Relaxed crystal structures

Y5PdSe4 (C2/m), relaxed in r2SCAN:
{"group": "C2/m", "cell": {"a": 13.757, "b": 4.018, "c": 10.121, "beta": 119.97}, "sites": [["Y", "2a", 0, 0, 0], ["Y", "4i", 0.1957, 0, 0.7922], ["Y", "4i", 0.407, 0, 0.5958], ["Pd", "2c", 0, 0, 0.5], ["Se", "4i", 0.1963, 0, 0.2993], ["Se", "4i", 0.3957, 0, 0.0912]]}

KPd2Se3 (P-3m1), relaxed in r2SCAN:
{"group": "P-3m1", "cell": {"a": 7.348, "c": 6.628}, "sites": [["K", "2d", "1/3", "2/3", 0.3925], ["Pd", "1a", 0, 0, 0], ["Pd", "3e", 0.5, 0, 0], ["Se", "6i", 0.17, 0.83, 0.8065]]}

Na2PdSe2 (Cmc21), relaxed in r2SCAN:
{"group": "Cmc2_1", "cell": {"a": 3.711, "b": 10.707, "c": 11.319}, "sites": [["Na", "4a", 0, 0.0634, 0], ["Na", "4a", 0, 0.3242, 0.2205], ["Pd", "4a", 0, 0.3648, 0.8788], ["Se", "4a", 0, 0.0468, 0.2592], ["Se", "4a", 0, 0.2225, 0.4998]]}

Na2PdSe2 (Cmc21), relaxed in r2SCANh:
{"group": "Cmc2_1", "cell": {"a": 3.696, "b": 10.712, "c": 11.321}, "sites": [["Na", "4a", 0, 0.0634, 0], ["Na", "4a", 0, 0.3235, 0.2193], ["Pd", "4a", 0, 0.3652, 0.8779], ["Se", "4a", 0, 0.046, 0.2589], ["Se", "4a", 0, 0.2224, 0.4982]]}

CuPdSe2 (Pmna), relaxed in r2SCAN:
{"group": "Pmna", "cell": {"a": 6.358, "b": 5.075, "c": 5.304}, "sites": [["Cu", "2a", 0, 0, 0], ["Pd", "2c", 0.5, 0.5, 0], ["Se", "4g", 0.25, 0.2423, 0.25]]}

CuPdSe2 (C2/m), relaxed in r2SCAN:
{"group": "C2/m", "cell": {"a": 13.211, "b": 3.702, "c": 6.896, "beta": 108.37}, "sites": [["Cu", "4i", 0.1867, 0, 0.9029], ["Pd", "4i", 0.6059, 0, 0.2811], ["Se", "4i", 0.2325, 0, 0.262], ["Se", "4i", 0.991, 0, 0.3119]]}

Rb2PdSe2 (Immm), relaxed in r2SCAN:
{"group": "Immm", "cell": {"a": 3.806, "b": 7.667, "c": 10.146}, "sites": [["Rb", "4i", 0, 0, 0.3055], ["Pd", "2b", 0, 0.5, 0.5], ["Se", "4g", 0, 0.2126, 0]]}
